Relaxed structures from a DFT study of interstitial H at the 1/2⟨110⟩ edge dislocation in Rh (Fm-3m)

They can include metastable forms and reference structures, such as a clean host or a free molecule. Learned potentials proposed many of the starting structures, and made any amorphous part.

The defect in the dipole's cell (HRh744), relaxed in PBEsol with the first 496 atoms held:
745
Lattice="41.6992 0 0 0.0692 26.1953 2.3156 0 0 9.2623" pbc="T T T"
Rh 36.153 1.019 0.745
Rh 14 1.176 0.719
Rh 38.925 1.153 0.724
Rh 0.006 1.285 0.7
Rh 11.214 1.309 0.691
Rh 2.791 1.379 0.671
Rh 5.601 1.407 0.656
Rh 8.422 1.389 0.664
Rh 22.491 7.32 0.716
Rh 25.157 7.276 0.715
Rh 27.825 7.275 0.715
Rh 30.493 7.317 0.715
Rh 19.832 7.403 0.717
Rh 33.156 7.396 0.716
Rh 17.188 7.516 0.725
Rh 35.806 7.503 0.72
Rh 38.43 7.634 0.739
Rh 33.389 0.894 0.767
Rh 14.578 7.658 0.751
Rh 12.017 7.824 0.811
Rh 41.007 7.792 0.788
Rh 1.848 7.905 0.868
Rh 4.384 7.889 0.949
Rh 9.481 7.899 0.9
Rh 6.939 7.875 0.963
Rh 7.033 3.547 1.344
Rh 12.718 3.399 1.441
Rh 1.308 3.503 1.411
Rh 9.903 3.521 1.391
Rh 4.162 3.551 1.354
Rh 29.216 2.93 1.529
Rh 31.953 3.004 1.519
Rh 18.252 3.119 1.499
Rh 34.696 3.109 1.502
Rh 37.447 3.234 1.481
Rh 15.493 3.253 1.474
Rh 40.213 3.371 1.452
Rh 29.138 9.481 1.477
Rh 31.776 9.541 1.483
Rh 18.597 9.649 1.496
Rh 34.407 9.638 1.492
Rh 15.987 9.783 1.515
Rh 37.022 9.764 1.509
Rh 13.395 9.936 1.548
Rh 39.62 9.91 1.537
Rh 34.248 16.243 1.51
Rh 36.844 16.389 1.54
Rh 0.509 10.043 1.577
Rh 3.093 10.103 1.615
Rh 5.663 10.103 1.632
Rh 8.229 10.099 1.623
Rh 10.809 10.058 1.59
Rh 39.457 16.518 1.558
Rh 0.388 16.619 1.567
Rh 10.941 16.633 1.568
Rh 3.026 16.684 1.574
Rh 5.665 16.708 1.577
Rh 8.304 16.691 1.575
Rh 5.607 5.671 1.94
Rh 2.731 5.662 2.002
Rh 8.459 5.662 1.965
Rh 11.401 5.601 2.108
Rh 16.992 5.339 2.244
Rh 35.967 5.327 2.25
Rh 14.24 5.472 2.208
Rh 38.702 5.452 2.223
Rh 41.498 5.583 2.156
Rh 7.062 25.436 2.25
Rh 22.426 5.138 2.272
Rh 25.132 5.09 2.277
Rh 27.836 5.09 2.277
Rh 30.541 5.136 2.273
Rh 19.714 5.225 2.262
Rh 33.25 5.219 2.264
Rh 33.052 11.78 2.257
Rh 35.662 11.901 2.276
Rh 38.263 12.043 2.299
Rh 14.754 12.065 2.305
Rh 12.157 12.201 2.336
Rh 40.862 12.181 2.328
Rh 35.438 18.519 2.309
Rh 38.056 18.652 2.33
Rh 1.667 18.846 2.336
Rh 12.33 18.779 2.334
Rh 40.704 18.763 2.335
Rh 4.334 18.893 2.336
Rh 7.002 18.897 2.336
Rh 9.669 18.858 2.336
Rh 34.92 25 2.33
Rh 37.693 25.135 2.309
Rh 12.598 25.284 2.283
Rh 40.458 25.262 2.287
Rh 1.52 25.368 2.266
Rh 4.286 25.429 2.251
Rh 9.834 25.385 2.261
Rh 1.765 12.274 2.36
Rh 4.365 12.309 2.383
Rh 6.959 12.308 2.386
Rh 9.555 12.281 2.368
Rh 15.391 1.105 3.046
Rh 37.538 1.086 3.05
Rh 12.607 1.247 3.021
Rh 40.314 1.221 3.028
Rh 1.398 1.339 3
Rh 4.191 1.401 2.976
Rh 7.014 1.404 2.972
Rh 9.82 1.358 2.991
Rh 23.824 7.293 3.031
Rh 26.491 7.27 3.03
Rh 29.16 7.291 3.031
Rh 21.16 7.357 3.032
Rh 31.826 7.352 3.031
Rh 34.484 7.447 3.033
Rh 18.507 7.456 3.035
Rh 15.878 7.583 3.05
Rh 37.122 7.566 3.042
Rh 34.305 14.039 3.05
Rh 32.009 0.839 3.093
Rh 34.77 0.955 3.071
Rh 13.291 7.742 3.093
Rh 39.725 7.71 3.074
Rh 0.58 7.864 3.14
Rh 36.904 14.182 3.078
Rh 13.514 14.338 3.102
Rh 39.507 14.319 3.099
Rh 0.423 14.427 3.116
Rh 10.9 14.44 3.12
Rh 3.044 14.491 3.131
Rh 5.663 14.512 3.139
Rh 8.281 14.496 3.134
Rh 36.52 20.767 3.131
Rh 39.245 20.887 3.111
Rh 0.26 20.987 3.099
Rh 11.084 21.003 3.098
Rh 2.967 21.057 3.092
Rh 5.671 21.086 3.089
Rh 8.376 21.067 3.091
Rh 3.115 7.908 3.229
Rh 10.748 7.88 3.169
Rh 5.66 7.875 3.282
Rh 8.213 7.888 3.255
Rh 2.727 3.541 3.696
Rh 5.598 3.55 3.658
Rh 8.47 3.543 3.677
Rh 11.318 3.47 3.736
Rh 30.584 2.962 3.841
Rh 33.324 3.054 3.827
Rh 16.875 3.184 3.803
Rh 36.07 3.17 3.808
Rh 14.108 3.325 3.774
Rh 38.828 3.302 3.783
Rh 41.604 3.441 3.75
Rh 27.818 9.467 3.79
Rh 30.457 9.506 3.795
Rh 19.909 9.594 3.805
Rh 33.093 9.586 3.803
Rh 17.29 9.713 3.82
Rh 35.717 9.698 3.815
Rh 38.323 9.835 3.837
Rh 14.689 9.859 3.846
Rh 35.545 16.317 3.842
Rh 1.567 23.199 3.843
Rh 9.782 23.215 3.841
Rh 4.304 23.256 3.836
Rh 7.043 23.263 3.835
Rh 12.102 10.006 3.884
Rh 40.914 9.983 3.872
Rh 1.802 10.084 3.913
Rh 4.38 10.106 3.942
Rh 6.945 10.101 3.946
Rh 9.517 10.087 3.924
Rh 38.149 16.457 3.866
Rh 12.256 16.589 3.879
Rh 40.77 16.573 3.879
Rh 1.706 16.656 3.886
Rh 4.346 16.701 3.892
Rh 6.985 16.704 3.892
Rh 9.623 16.667 3.887
Rh 35.018 22.852 3.903
Rh 37.778 22.985 3.877
Rh 12.524 23.124 3.856
Rh 40.526 23.104 3.858
Rh 9.921 5.642 4.338
Rh 4.181 5.672 4.271
Rh 7.027 5.668 4.258
Rh 1.252 5.631 4.398
Rh 15.623 5.404 4.545
Rh 12.839 5.542 4.488
Rh 40.089 5.519 4.515
Rh 23.779 5.109 4.591
Rh 26.484 5.084 4.593
Rh 29.188 5.107 4.591
Rh 21.071 5.178 4.583
Rh 31.895 5.173 4.585
Rh 18.355 5.279 4.57
Rh 34.607 5.27 4.573
Rh 37.33 5.388 4.554
Rh 31.743 11.733 4.564
Rh 34.359 11.836 4.581
Rh 16.052 11.989 4.606
Rh 36.964 11.971 4.602
Rh 13.456 12.138 4.636
Rh 39.562 12.115 4.629
Rh 36.742 18.589 4.638
Rh 39.378 18.711 4.65
Rh 36.308 25.068 4.635
Rh 13.981 25.221 4.61
Rh 39.076 25.2 4.614
Rh 0.14 25.319 4.592
Rh 11.216 25.34 4.587
Rh 2.901 25.405 4.573
Rh 5.673 25.44 4.565
Rh 8.449 25.417 4.569
Rh 0.464 12.235 4.659
Rh 10.856 12.248 4.668
Rh 3.066 12.298 4.689
Rh 5.662 12.311 4.703
Rh 8.256 12.3 4.695
Rh 0.334 18.808 4.651
Rh 11.001 18.823 4.651
Rh 3 18.874 4.652
Rh 5.669 18.9 4.652
Rh 8.336 18.883 4.652
Rh 33.53 24.933 4.658
Rh 0.006 1.285 5.331
Rh 11.214 1.309 5.322
Rh 2.791 1.379 5.302
Rh 5.601 1.407 5.287
Rh 8.422 1.389 5.295
Rh 22.491 7.32 5.347
Rh 25.157 7.276 5.346
Rh 27.825 7.275 5.346
Rh 30.493 7.317 5.347
Rh 19.832 7.403 5.348
Rh 33.156 7.396 5.347
Rh 33.389 0.894 5.398
Rh 36.153 1.019 5.376
Rh 14 1.176 5.35
Rh 38.925 1.153 5.355
Rh 17.188 7.516 5.356
Rh 35.806 7.503 5.351
Rh 38.43 7.634 5.37
Rh 14.578 7.658 5.382
Rh 12.017 7.824 5.443
Rh 41.007 7.792 5.419
Rh 33.005 13.975 5.351
Rh 35.604 14.11 5.38
Rh 38.204 14.253 5.405
Rh 12.208 14.394 5.427
Rh 40.813 14.378 5.423
Rh 1.733 14.465 5.44
Rh 9.59 14.474 5.443
Rh 37.885 20.829 5.435
Rh 40.603 20.94 5.42
Rh 1.614 21.026 5.41
Rh 9.729 21.04 5.409
Rh 12.44 20.958 5.419
Rh 4.32 21.077 5.406
Rh 7.023 21.083 5.405
Rh 1.848 7.905 5.5
Rh 9.481 7.899 5.531
Rh 4.354 14.506 5.452
Rh 6.972 14.509 5.454
Rh 35.145 20.702 5.464
Rh 4.384 7.889 5.58
Rh 6.939 7.875 5.594
Rh 1.308 3.503 6.042
Rh 7.033 3.547 5.975
Rh 9.903 3.521 6.022
Rh 4.162 3.551 5.985
Rh 18.252 3.119 6.13
Rh 34.696 3.109 6.133
Rh 37.447 3.234 6.112
Rh 15.493 3.252 6.105
Rh 12.718 3.399 6.072
Rh 40.213 3.371 6.083
Rh 29.138 9.481 6.108
Rh 31.776 9.541 6.114
Rh 18.597 9.649 6.127
Rh 34.407 9.638 6.123
Rh 15.987 9.783 6.147
Rh 37.022 9.764 6.14
Rh 34.248 16.243 6.141
Rh 5.673 23.266 6.15
Rh 29.216 2.93 6.161
Rh 31.953 3.004 6.15
Rh 13.395 9.936 6.179
Rh 39.62 9.91 6.169
Rh 0.509 10.043 6.208
Rh 3.093 10.103 6.246
Rh 10.809 10.058 6.221
Rh 36.844 16.389 6.171
Rh 39.457 16.518 6.189
Rh 0.388 16.619 6.198
Rh 10.941 16.633 6.199
Rh 3.026 16.684 6.205
Rh 5.665 16.708 6.208
Rh 8.304 16.691 6.206
Rh 36.4 22.92 6.205
Rh 39.153 23.047 6.183
Rh 0.198 23.155 6.166
Rh 2.935 23.233 6.154
Rh 8.413 23.245 6.153
Rh 11.152 23.174 6.163
Rh 5.663 10.103 6.263
Rh 8.229 10.099 6.254
Rh 2.731 5.662 6.633
Rh 5.607 5.671 6.571
Rh 8.459 5.662 6.597
Rh 11.401 5.601 6.739
Rh 14.24 5.472 6.839
Rh 41.498 5.583 6.787
Rh 22.426 5.138 6.903
Rh 25.132 5.09 6.908
Rh 27.836 5.09 6.908
Rh 30.541 5.136 6.904
Rh 19.714 5.225 6.893
Rh 33.25 5.219 6.895
Rh 16.992 5.339 6.875
Rh 35.967 5.327 6.881
Rh 38.702 5.452 6.854
Rh 33.052 11.78 6.888
Rh 35.662 11.901 6.907
Rh 38.263 12.043 6.93
Rh 14.754 12.065 6.936
Rh 35.438 18.519 6.94
Rh 37.693 25.135 6.94
Rh 12.598 25.284 6.914
Rh 40.458 25.262 6.919
Rh 1.52 25.368 6.897
Rh 4.286 25.429 6.883
Rh 7.062 25.436 6.881
Rh 9.834 25.385 6.892
Rh 12.157 12.201 6.967
Rh 40.862 12.181 6.959
Rh 1.765 12.274 6.991
Rh 4.365 12.309 7.014
Rh 6.959 12.308 7.017
Rh 9.555 12.281 6.999
Rh 38.056 18.652 6.961
Rh 1.667 18.846 6.967
Rh 12.33 18.779 6.965
Rh 40.704 18.763 6.967
Rh 4.334 18.893 6.967
Rh 7.002 18.897 6.967
Rh 9.669 18.858 6.967
Rh 34.92 25 6.961
Rh 1.398 1.339 7.631
Rh 4.191 1.401 7.607
Rh 7.014 1.404 7.603
Rh 9.82 1.358 7.622
Rh 32.009 0.839 7.724
Rh 34.77 0.955 7.702
Rh 15.391 1.105 7.677
Rh 37.538 1.086 7.681
Rh 12.607 1.247 7.652
Rh 40.314 1.221 7.659
Rh 23.824 7.293 7.662
Rh 26.491 7.27 7.661
Rh 29.16 7.291 7.662
Rh 21.16 7.357 7.663
Rh 31.826 7.352 7.662
Rh 34.484 7.447 7.663
Rh 18.507 7.456 7.666
Rh 15.878 7.583 7.681
Rh 37.122 7.566 7.673
Rh 13.291 7.742 7.723
Rh 39.725 7.71 7.705
Rh 34.305 14.039 7.682
Rh 36.904 14.182 7.709
Rh 13.514 14.338 7.733
Rh 39.507 14.319 7.73
Rh 0.423 14.427 7.747
Rh 39.245 20.887 7.742
Rh 0.26 20.987 7.73
Rh 11.084 21.003 7.729
Rh 2.967 21.057 7.723
Rh 5.671 21.086 7.721
Rh 8.376 21.067 7.722
Rh 0.58 7.864 7.771
Rh 10.748 7.88 7.8
Rh 10.9 14.44 7.751
Rh 3.044 14.491 7.762
Rh 5.663 14.512 7.77
Rh 8.281 14.496 7.765
Rh 36.52 20.767 7.763
Rh 3.115 7.909 7.86
Rh 5.66 7.875 7.913
Rh 8.213 7.888 7.885
Rh 2.727 3.541 8.327
Rh 5.598 3.55 8.288
Rh 8.47 3.543 8.308
Rh 16.874 3.183 8.434
Rh 36.07 3.17 8.439
Rh 14.108 3.325 8.405
Rh 38.828 3.302 8.414
Rh 41.604 3.441 8.381
Rh 11.318 3.469 8.366
Rh 27.818 9.467 8.421
Rh 30.457 9.506 8.426
Rh 19.909 9.594 8.436
Rh 33.093 9.586 8.434
Rh 35.717 9.698 8.446
Rh 30.584 2.962 8.472
Rh 33.324 3.054 8.457
Rh 17.29 9.713 8.451
Rh 38.323 9.835 8.468
Rh 14.689 9.859 8.477
Rh 12.102 10.006 8.515
Rh 40.914 9.983 8.503
Rh 1.802 10.084 8.544
Rh 35.545 16.317 8.473
Rh 38.149 16.457 8.497
Rh 12.256 16.589 8.51
Rh 40.77 16.573 8.51
Rh 1.706 16.656 8.517
Rh 4.346 16.701 8.523
Rh 6.985 16.704 8.523
Rh 9.623 16.667 8.518
Rh 35.018 22.852 8.534
Rh 37.778 22.985 8.508
Rh 12.524 23.124 8.487
Rh 40.526 23.104 8.489
Rh 1.567 23.199 8.474
Rh 9.782 23.215 8.472
Rh 4.304 23.256 8.467
Rh 7.043 23.263 8.466
Rh 4.38 10.106 8.573
Rh 6.945 10.101 8.577
Rh 9.517 10.087 8.555
Rh 4.181 5.672 8.902
Rh 7.027 5.668 8.889
Rh 1.251 5.631 9.029
Rh 9.921 5.642 8.969
Rh 12.839 5.542 9.119
Rh 40.089 5.519 9.145
Rh 23.779 5.109 9.221
Rh 26.484 5.084 9.224
Rh 29.188 5.107 9.222
Rh 21.071 5.178 9.214
Rh 31.895 5.173 9.216
Rh 18.355 5.279 9.201
Rh 34.607 5.27 9.204
Rh 15.623 5.404 9.176
Rh 37.33 5.388 9.185
Rh 31.743 11.733 9.195
Rh 34.359 11.836 9.212
Rh 16.052 11.989 9.237
Rh 36.964 11.971 9.233
Rh 13.981 25.221 9.241
Rh 39.076 25.2 9.245
Rh 0.14 25.319 9.223
Rh 11.216 25.34 9.218
Rh 2.901 25.405 9.204
Rh 5.673 25.44 9.196
Rh 8.449 25.417 9.2
Rh 13.456 12.138 9.266
Rh 39.562 12.115 9.259
Rh 0.464 12.235 9.29
Rh 10.856 12.248 9.299
Rh 3.066 12.298 9.32
Rh 5.662 12.311 9.334
Rh 8.256 12.3 9.326
Rh 36.742 18.589 9.269
Rh 39.378 18.711 9.28
Rh 0.334 18.808 9.282
Rh 11.001 18.823 9.282
Rh 3 18.874 9.282
Rh 5.669 18.9 9.283
Rh 8.336 18.883 9.282
Rh 33.53 24.933 9.288
Rh 36.308 25.068 9.266
Rh 33.005 13.975 9.982
Rh 35.604 14.11 10.011
Rh 38.204 14.253 10.035
Rh 1.614 21.026 10.041
Rh 9.729 21.04 10.04
Rh 12.44 20.958 10.05
Rh 4.32 21.078 10.036
Rh 7.023 21.083 10.036
Rh 12.208 14.394 10.057
Rh 40.813 14.378 10.054
Rh 1.733 14.465 10.071
Rh 4.354 14.506 10.083
Rh 6.972 14.509 10.085
Rh 9.59 14.474 10.074
Rh 35.145 20.702 10.095
Rh 37.885 20.829 10.066
Rh 40.603 20.94 10.051
Rh 36.4 22.92 10.836
Rh 39.153 23.047 10.813
Rh 0.198 23.155 10.796
Rh 2.935 23.233 10.785
Rh 8.413 23.245 10.784
Rh 11.152 23.174 10.794
Rh 5.673 23.266 10.781
Rh 16.777 1.037 0.742
Rh 25.083 0.734 0.796
Rh 27.858 0.734 0.797
Rh 22.313 0.795 0.782
Rh 30.629 0.793 0.787
Rh 19.549 0.904 0.762
Rh 23.947 16.064 1.438
Rh 26.514 16.06 1.425
Rh 29.082 16.063 1.436
Rh 23.739 2.93 1.526
Rh 26.477 2.902 1.53
Rh 20.999 3.009 1.515
Rh 21.223 9.546 1.486
Rh 23.86 9.482 1.479
Rh 26.499 9.461 1.475
Rh 21.365 16.12 1.476
Rh 31.663 16.115 1.471
Rh 18.779 16.258 1.513
Rh 16.184 16.407 1.541
Rh 13.57 16.536 1.558
Rh 25.245 18.287 2.104
Rh 27.797 18.278 2.105
Rh 22.576 11.701 2.244
Rh 25.195 11.66 2.232
Rh 27.813 11.659 2.23
Rh 30.434 11.697 2.241
Rh 22.708 18.263 2.179
Rh 30.332 18.26 2.175
Rh 19.958 11.789 2.26
Rh 17.351 11.917 2.279
Rh 20.17 18.371 2.26
Rh 32.868 18.36 2.256
Rh 17.598 18.535 2.31
Rh 14.978 18.67 2.329
Rh 20.926 24.88 2.348
Rh 18.138 25.018 2.327
Rh 15.364 25.156 2.305
Rh 23.719 24.783 2.375
Rh 26.534 24.756 2.388
Rh 29.356 24.786 2.382
Rh 32.141 24.873 2.355
Rh 21.313 13.929 3.023
Rh 23.914 13.869 2.992
Rh 26.51 13.853 2.982
Rh 29.104 13.866 2.992
Rh 31.706 13.924 3.02
Rh 26.471 0.727 3.114
Rh 20.931 0.846 3.089
Rh 23.697 0.757 3.106
Rh 29.245 0.757 3.109
Rh 18.164 0.969 3.067
Rh 18.714 14.053 3.054
Rh 16.118 14.202 3.081
Rh 16.518 20.786 3.129
Rh 13.796 20.905 3.109
Rh 33.754 20.635 3.176
Rh 19.276 20.651 3.168
Rh 22.159 20.538 3.298
Rh 30.878 20.53 3.304
Rh 25.106 20.498 3.419
Rh 27.965 20.498 3.414
Rh 25.233 16.06 3.742
Rh 27.797 16.06 3.742
Rh 25.108 2.909 3.845
Rh 27.846 2.909 3.846
Rh 22.37 2.964 3.838
Rh 19.627 3.062 3.823
Rh 22.541 9.509 3.797
Rh 25.179 9.466 3.792
Rh 22.657 16.082 3.77
Rh 30.371 16.078 3.767
Rh 20.073 16.184 3.809
Rh 32.956 16.172 3.806
Rh 17.484 16.335 3.845
Rh 14.88 16.475 3.867
Rh 20.809 22.727 3.928
Rh 32.24 22.714 3.937
Rh 18.029 22.871 3.899
Rh 15.27 23.005 3.875
Rh 23.65 22.628 3.985
Rh 26.536 22.617 4.016
Rh 29.414 22.626 3.991
Rh 23.977 18.259 4.448
Rh 26.521 18.29 4.406
Rh 29.066 18.262 4.448
Rh 26.505 11.654 4.545
Rh 21.442 18.303 4.537
Rh 31.598 18.293 4.534
Rh 21.266 11.739 4.567
Rh 23.886 11.674 4.553
Rh 29.123 11.673 4.551
Rh 18.653 11.849 4.585
Rh 34.147 18.441 4.602
Rh 18.892 18.459 4.605
Rh 16.292 18.606 4.638
Rh 13.657 18.728 4.648
Rh 16.75 25.087 4.631
Rh 22.319 24.826 4.676
Rh 25.122 24.762 4.702
Rh 27.949 24.765 4.702
Rh 30.749 24.821 4.684
Rh 19.532 24.948 4.652
Rh 22.614 13.89 5.322
Rh 25.213 13.854 5.299
Rh 27.806 13.857 5.3
Rh 30.404 13.888 5.32
Rh 25.081 0.732 5.426
Rh 27.86 0.736 5.429
Rh 22.314 0.794 5.413
Rh 30.628 0.793 5.418
Rh 19.547 0.906 5.393
Rh 16.777 1.037 5.372
Rh 20.012 13.983 5.354
Rh 17.416 14.127 5.383
Rh 14.818 14.273 5.407
Rh 15.153 20.848 5.433
Rh 20.664 20.588 5.512
Rh 32.338 20.575 5.541
Rh 17.884 20.721 5.46
Rh 23.638 20.522 5.661
Rh 26.553 20.499 5.73
Rh 29.409 20.505 5.693
Rh 20.999 3.009 6.146
Rh 21.223 9.546 6.117
Rh 23.86 9.482 6.11
Rh 26.499 9.46 6.106
Rh 21.362 16.115 6.104
Rh 23.949 16.055 6.066
Rh 26.516 16.059 6.055
Rh 29.083 16.063 6.067
Rh 31.663 16.115 6.102
Rh 18.779 16.26 6.144
Rh 23.739 2.93 6.158
Rh 26.477 2.901 6.161
Rh 16.184 16.408 6.173
Rh 13.57 16.536 6.189
Rh 19.413 22.802 6.23
Rh 33.634 22.783 6.234
Rh 16.646 22.94 6.202
Rh 13.894 23.067 6.18
Rh 25.105 22.618 6.329
Rh 27.98 22.62 6.325
Rh 22.208 22.668 6.266
Rh 30.836 22.658 6.277
Rh 25.254 18.27 6.731
Rh 27.798 18.281 6.735
Rh 22.706 18.234 6.807
Rh 30.333 18.26 6.806
Rh 22.575 11.7 6.875
Rh 25.195 11.659 6.863
Rh 27.814 11.659 6.862
Rh 30.434 11.697 6.873
Rh 19.958 11.789 6.891
Rh 17.351 11.917 6.911
Rh 20.173 18.38 6.893
Rh 32.868 18.36 6.888
Rh 17.598 18.536 6.942
Rh 15.363 25.156 6.936
Rh 14.978 18.67 6.96
Rh 23.715 24.778 7.005
Rh 26.538 24.76 7.023
Rh 29.354 24.786 7.011
Rh 20.922 24.883 6.982
Rh 32.141 24.873 6.986
Rh 18.138 25.019 6.957
H 23.632 19.869 7.406
Rh 23.914 13.866 7.625
Rh 26.51 13.852 7.613
Rh 29.105 13.866 7.623
Rh 26.468 0.724 7.744
Rh 20.932 0.844 7.719
Rh 23.696 0.756 7.737
Rh 29.247 0.76 7.742
Rh 18.162 0.971 7.699
Rh 21.313 13.929 7.654
Rh 31.706 13.923 7.651
Rh 18.714 14.054 7.685
Rh 16.118 14.202 7.712
Rh 13.792 20.905 7.74
Rh 33.756 20.636 7.807
Rh 19.255 20.653 7.8
Rh 16.512 20.785 7.759
Rh 22.02 20.54 7.901
Rh 30.879 20.531 7.935
Rh 27.976 20.499 8.046
Rh 25.199 20.503 8.074
Rh 22.541 9.509 8.429
Rh 25.179 9.466 8.423
Rh 22.656 16.076 8.403
Rh 25.233 16.057 8.373
Rh 27.798 16.059 8.373
Rh 30.372 16.078 8.398
Rh 20.072 16.184 8.441
Rh 32.956 16.172 8.437
Rh 25.108 2.909 8.476
Rh 27.845 2.909 8.477
Rh 22.37 2.964 8.468
Rh 19.627 3.062 8.454
Rh 17.483 16.334 8.476
Rh 14.879 16.475 8.498
Rh 18.025 22.872 8.531
Rh 15.268 23.005 8.506
Rh 23.637 22.607 8.61
Rh 29.415 22.629 8.622
Rh 20.797 22.74 8.569
Rh 32.241 22.715 8.568
Rh 26.562 22.634 8.655
Rh 26.526 18.284 9.045
Rh 23.98 18.252 9.092
Rh 29.068 18.26 9.08
Rh 21.266 11.739 9.199
Rh 23.886 11.675 9.184
Rh 26.504 11.655 9.176
Rh 29.123 11.673 9.182
Rh 18.653 11.849 9.216
Rh 21.441 18.294 9.177
Rh 31.599 18.293 9.165
Rh 34.147 18.441 9.234
Rh 18.891 18.458 9.237
Rh 16.292 18.605 9.269
Rh 13.657 18.728 9.279
Rh 22.322 24.82 9.309
Rh 25.117 24.755 9.329
Rh 27.958 24.773 9.339
Rh 30.749 24.822 9.316
Rh 19.524 24.953 9.287
Rh 16.75 25.088 9.263
Rh 25.213 13.856 9.932
Rh 27.806 13.856 9.931
Rh 22.614 13.891 9.954
Rh 30.404 13.888 9.951
Rh 20.013 13.985 9.986
Rh 17.417 14.127 10.015
Rh 14.818 14.273 10.038
Rh 17.886 20.719 10.091
Rh 15.153 20.847 10.064
Rh 20.688 20.585 10.17
Rh 32.339 20.574 10.171
Rh 23.642 20.5 10.328
Rh 29.41 20.504 10.324
Rh 26.55 20.497 10.379
Rh 16.647 22.94 10.833
Rh 13.895 23.067 10.811
Rh 22.222 22.657 10.899
Rh 30.837 22.657 10.908
Rh 19.412 22.799 10.863
Rh 33.633 22.783 10.865
Rh 25.089 22.608 10.95
Rh 27.984 22.62 10.962
